Relaxed surfaces of TeIn8 (P-3m1)

Miller indices refer to the conventional cell with roughly a = 4.0 Å, c = 17.9 Å. A slab's termination, or an adsorbate's site, needn't be the most stable one. Unless it was free, the lattice is the bulk crystal's, which may come from another functional.

A (01-13) slab (32 In and 4 Te atoms), relaxed in r2SCAN+rVV10 with the first 18 atoms held:
36
Lattice="3.9828 0 0 -1.9914 20.9551 0 0 0 23.3799" pbc="T T F"
In 0 0.588 10.211
In 1.991 2.935 10.201
In 0 5.271 10.196
In 1.991 7.607 10.192
In 0 9.941 10.189
In 1.991 12.277 10.184
In 0 14.613 10.18
In 1.991 16.96 10.169
Te 0 19.252 10.19
Te 0 0 13.19
In 1.991 2.291 13.211
In 0 4.639 13.2
In 1.991 6.975 13.196
In 0 9.31 13.191
In 1.991 11.645 13.188
In 0 13.98 13.184
In 1.991 16.317 13.179
In 0 18.664 13.169
Te 2.076 17.996 6.578
In 2.083 13.614 7.327
In 0.078 20.179 7.261
In 0.08 1.794 7.42
In 0.085 6.64 7.405
In 2.079 8.985 7.398
In 0.088 15.955 7.388
In 2.078 4.259 7.497
In 0.089 11.336 7.478
In -0.089 7.916 15.902
In 1.904 14.992 15.883
In -0.088 3.297 15.992
In 1.903 10.267 15.981
In -0.085 12.612 15.975
In -0.08 17.458 15.96
In 1.9 5.638 16.053
In 1.913 20.028 16.119
Te 1.907 1.256 16.801

A (01-12) slab (64 In and 8 Te atoms), relaxed in r2SCAN+rVV10 with the first 26 atoms held:
72
Lattice="3.9828 0 0 0 38.9682 0 0 0 27.2431" pbc="T T F"
In 0 8.112 11.475
In 0 27.596 11.475
In 1.991 10.42 11.831
In 1.991 29.904 11.831
In 0 12.727 12.187
In 0 32.211 12.187
In 1.991 15.036 12.542
In 1.991 34.52 12.542
In 0 17.345 12.897
In 0 36.829 12.897
In 1.991 0.181 13.248
In 1.991 19.666 13.248
Te 0 2.442 13.622
Te 0 21.926 13.622
In 1.991 4.703 13.995
In 1.991 24.187 13.995
In 0 7.024 14.346
In 0 26.508 14.346
In 1.991 9.333 14.701
In 1.991 28.817 14.701
In 0 11.642 15.056
In 0 31.126 15.056
In 1.991 13.949 15.412
In 1.991 33.433 15.412
In 0 16.257 15.768
In 0 35.741 15.768
Te 0 1.082 6.353
In 1.991 22.921 7.434
In 1.991 2.804 7.515
In 0 5.153 8.198
In 0 25.082 8.423
In 1.991 7.485 8.677
In 1.991 27.323 8.673
In 0 38.461 8.772
In 0 9.798 8.88
In 0 29.63 9.034
In 1.991 12.067 9.203
In 1.991 31.92 9.443
In 0 14.312 9.617
In 1.991 16.51 9.768
Te 1.991 20.943 9.823
In 0 34.219 9.779
In 1.991 36.544 10.122
In 0 18.717 10.197
Te 1.991 1.35 10.261
In 0 3.511 10.798
In 0 23.01 10.753
In 1.991 5.798 11.189
In 1.991 25.313 11.166
In 1.991 18.571 16.054
In 1.991 38.024 16.077
In 0 20.858 16.445
In 0 1.359 16.49
In 0 5.652 17.046
Te 1.991 23.019 16.982
In 1.991 26.793 17.121
Te 1.991 3.425 17.42
In 1.991 7.859 17.475
In 0 29.118 17.464
In 0 10.057 17.626
In 1.991 31.417 17.8
In 1.991 12.302 18.04
In 0 33.707 18.209
In 0 14.571 18.364
In 0 24.876 18.472
In 1.991 16.884 18.566
In 1.991 36.015 18.57
In 0 38.255 18.82
In 0 19.216 19.045
In 1.991 21.564 19.728
In 1.991 1.448 19.809
Te 0 23.287 20.89

A (01-11) slab (32 In and 4 Te atoms), relaxed in r2SCAN+rVV10 with the first 14 atoms held:
36
Lattice="3.9828 0 0 -1.9914 18.5456 0 0 0 28.2649" pbc="T T F"
In 0 17.667 11.677
In 1.991 9.451 12.062
Te 0 1.283 12.438
In 0 11.661 12.814
In 1.991 3.444 13.199
In 1.991 13.872 13.565
In 0 5.669 13.948
In 0 16.084 14.317
In 1.991 7.881 14.699
In 1.991 18.309 15.066
In 0 10.092 15.451
Te 1.991 1.924 15.827
In 1.991 12.302 16.203
In 0 4.086 16.588
In 0.012 4.784 7.722
In 1.994 16.648 8.249
In 2.007 7.018 8.521
Te 1.995 0.376 8.817
In 0.014 9.225 9.103
In 0.004 2.449 9.631
In 2.008 11.41 9.667
In 0.008 13.504 10.418
In 1.994 4.781 10.566
In 1.993 15.559 11.111
In 0.006 7.069 11.301
In -0.006 14.684 16.963
In 1.99 6.194 17.154
In 1.989 16.972 17.699
In -0.008 8.249 17.847
In 1.987 0.759 18.634
In 1.975 10.343 18.598
In -0.014 12.528 19.162
Te -0.004 2.831 19.448
In 1.976 14.735 19.744
In 1.989 5.105 20.016
In -0.012 16.969 20.543

A (10-10) slab (32 In and 4 Te atoms), relaxed in r2SCAN+rVV10 with the first 12 atoms held:
36
Lattice="3.9828 0 0 0 18.222 0 0 0 26.9871" pbc="T T F"
Te 0 0 11.769
In 0 6.062 11.769
In 0 12.16 11.769
In 1.991 1.982 12.919
In 1.991 8.095 12.919
In 1.991 14.194 12.919
In 0 4.028 14.068
In 0 10.127 14.068
In 0 16.24 14.068
Te 1.991 0 15.218
In 1.991 6.062 15.218
In 1.991 12.16 15.218
In 0 15.953 7.045
In 0 4.173 7.569
In 0 10.391 7.627
Te 1.991 18.173 7.925
In 1.991 6.171 8.712
In 1.991 12.397 8.678
In 0 1.768 9.303
In 0 8.179 9.553
In 0 14.322 9.697
In 1.991 16.436 10.348
In 1.991 3.917 10.673
In 1.991 10.136 10.736
In 0 8.087 16.251
In 0 14.305 16.314
In 0 1.786 16.639
In 1.991 3.9 17.29
In 1.991 10.043 17.434
In 1.991 16.454 17.684
In 0 5.825 18.309
In 0 12.051 18.275
Te 0 0.049 19.062
In 1.991 7.831 19.36
In 1.991 14.049 19.418
In 1.991 2.269 19.942
